Relaxed surfaces of Rh3BSb (P63/m)

Miller indices refer to the conventional cell with roughly a = 5.5 Å, c = 10.5 Å. A slab's termination, or an adsorbate's site, needn't be the most stable one. Unless it was free, the lattice is the bulk crystal's, which may come from another functional.

A (0001) slab with Sb2 beyond the crystal's formula (B8Rh24Sb10), relaxed in r2SCAN:
42
Lattice="5.5408 0 0 0 9.597 0 0 0 27.05" pbc="T T F"
Sb 2.675 8.094 7.364
Sb 2.771 1.811 8.821
Sb 5.539 6.211 8.813
Rh 0.198 1.6 9.436
Rh 1.413 4.103 9.44
Rh 3.026 6.475 9.44
Rh 4.192 3.917 9.474
Rh 1.094 8.442 9.452
Rh 3.828 9.145 9.474
B 5.496 0.034 10.763
B 0.071 3.181 10.801
B 2.815 4.813 10.784
B 2.703 8.012 10.846
Rh 0.201 1.573 12.244
Rh 1.346 4.156 12.245
Rh 1.243 8.632 12.246
Rh 4.098 3.881 12.259
Rh 2.931 6.385 12.26
Rh 4.066 8.952 12.262
Sb 2.802 1.607 12.552
Sb 5.524 6.384 12.566
Sb 0.016 3.213 14.484
Sb 2.738 7.99 14.498
Rh 1.475 0.645 14.788
Rh 4.298 0.965 14.804
Rh 2.61 3.212 14.79
Rh 4.195 5.441 14.805
Rh 1.443 5.716 14.791
Rh 5.34 8.024 14.806
B 2.838 1.585 16.204
B 5.469 6.416 16.249
B 2.726 4.784 16.266
B 0.045 9.563 16.287
Rh 1.712 0.452 17.576
Rh 4.447 1.155 17.598
Rh 2.515 3.122 17.61
Rh 4.128 5.494 17.61
Rh 1.349 5.68 17.576
Rh 5.343 7.997 17.614
Sb 0.002 3.386 18.237
Sb 2.77 7.786 18.229
Sb 2.866 1.503 19.686

A (0001) slab with Sb2 beyond the crystal's formula (B4Rh12Sb6), relaxed in r2SCAN:
22
Lattice="5.5408 0 0 -2.7704 4.7985 0 0 0 27.05" pbc="T T F"
Sb 2.77 1.6 7.298
Sb 0 3.199 8.892
Rh 1.544 0.582 9.426
Rh 4.265 1.046 9.426
Rh 2.503 3.171 9.426
B 0 0 10.784
B 2.77 1.6 10.839
Rh 1.445 0.648 12.252
Rh 4.257 0.927 12.252
Rh 2.61 3.223 12.252
Sb 0 3.199 12.55
Sb 2.77 1.6 14.5
Rh 0.161 1.575 14.798
Rh -1.487 3.872 14.798
Rh 1.326 4.15 14.798
B 0 3.199 16.211
B 0 0 16.266
Rh 0.268 1.628 17.624
Rh -1.494 3.753 17.624
Rh 1.227 4.216 17.624
Sb 2.77 1.6 18.158
Sb 0 3.199 19.752

A (0001) slab with Rh6Sb6 beyond the crystal's formula (B8Rh30Sb14), relaxed in r2SCAN:
52
Lattice="5.5408 0 0 0 9.597 0 0 0 33.9934" pbc="T T F"
Sb 3.626 9.558 8.762
Rh 1.632 0.613 10.465
Sb 0.719 3.075 10.483
Sb 2.36 7.573 10.54
Rh 5.205 8.265 10.542
Rh 4.464 1.283 10.694
Sb 5.427 6.342 12.298
Sb 2.774 1.62 12.573
Rh 1.268 4.187 12.837
Rh 4.094 3.826 12.857
Rh 2.926 6.427 12.894
Rh 1.263 8.603 12.905
Rh 4.066 8.982 12.936
Rh 0.244 1.618 12.996
B 2.797 4.767 14.205
B 0.008 3.234 14.294
B 2.757 7.983 14.298
B 5.513 9.59 14.311
Rh 4.075 3.889 15.711
Rh 1.333 4.173 15.693
Rh 2.935 6.382 15.714
Rh 1.265 8.652 15.721
Rh 4.057 8.966 15.742
Rh 0.184 1.59 15.786
Sb 2.783 1.637 16.044
Sb 5.533 6.381 16.031
Sb 2.757 7.96 17.949
Sb 0.008 3.216 17.963
Rh 5.357 8.007 18.207
Rh 1.483 0.631 18.252
Rh 4.276 0.945 18.272
Rh 2.606 3.215 18.279
Rh 4.208 5.424 18.3
Rh 1.466 5.708 18.282
B 0.028 0.007 19.682
B 2.784 1.614 19.695
B 5.532 6.363 19.7
B 2.744 4.83 19.788
Rh 5.297 7.979 20.997
Rh 1.475 0.615 21.058
Rh 4.277 0.994 21.089
Rh 2.615 3.17 21.099
Rh 1.446 5.771 21.137
Rh 4.273 5.41 21.156
Sb 2.767 7.977 21.42
Sb 0.114 3.255 21.696
Rh 1.077 8.314 23.3
Rh 0.336 1.332 23.451
Sb 3.181 2.024 23.454
Sb 4.821 6.522 23.511
Rh 3.909 8.984 23.529
Sb 1.915 0.039 25.232

A (0001) slab with Rh2Sb4 beyond the crystal's formula (B8Rh26Sb12), relaxed in r2SCAN:
46
Lattice="5.5408 0 0 0 9.597 0 0 0 27.6909" pbc="T T F"
Rh 1.547 5.534 7.517
Sb 2.658 7.936 7.538
Sb 0.049 3.388 7.615
Sb 2.778 1.564 9.249
Sb 5.468 6.498 9.194
Rh 0.255 1.668 9.716
Rh 2.919 6.385 9.726
Rh 1.319 8.641 9.734
Rh 4.043 8.949 9.685
Rh 4.023 3.758 9.752
Rh 1.237 4.289 9.856
B 5.526 0.026 11.069
B 2.758 8.01 11.134
B 5.512 3.195 11.176
B 2.809 4.783 11.176
Rh 4.106 8.94 12.523
Rh 0.167 1.574 12.553
Rh 4.029 3.831 12.605
Rh 1.29 4.162 12.607
Rh 2.94 6.381 12.554
Rh 1.3 8.678 12.565
Sb 2.761 1.565 12.88
Sb 0 6.423 12.862
Sb 0 3.174 14.829
Sb 2.78 8.032 14.811
Rh 4.241 0.919 15.126
Rh 2.601 3.216 15.137
Rh 4.251 5.435 15.084
Rh 1.512 5.766 15.086
Rh 5.374 8.023 15.138
Rh 1.435 0.657 15.168
B 2.732 4.814 16.515
B 0.029 6.402 16.515
B 2.783 1.587 16.557
B 0.015 9.571 16.622
Rh 4.304 5.308 17.835
Rh 1.518 5.839 17.939
Rh 1.498 0.648 18.006
Rh 4.222 0.956 17.957
Rh 2.622 3.212 17.965
Rh 5.286 7.929 17.975
Sb 2.763 8.033 18.442
Sb 0.073 3.099 18.497
Sb 5.492 6.209 20.076
Sb 2.883 1.661 20.153
Rh 3.994 4.063 20.174
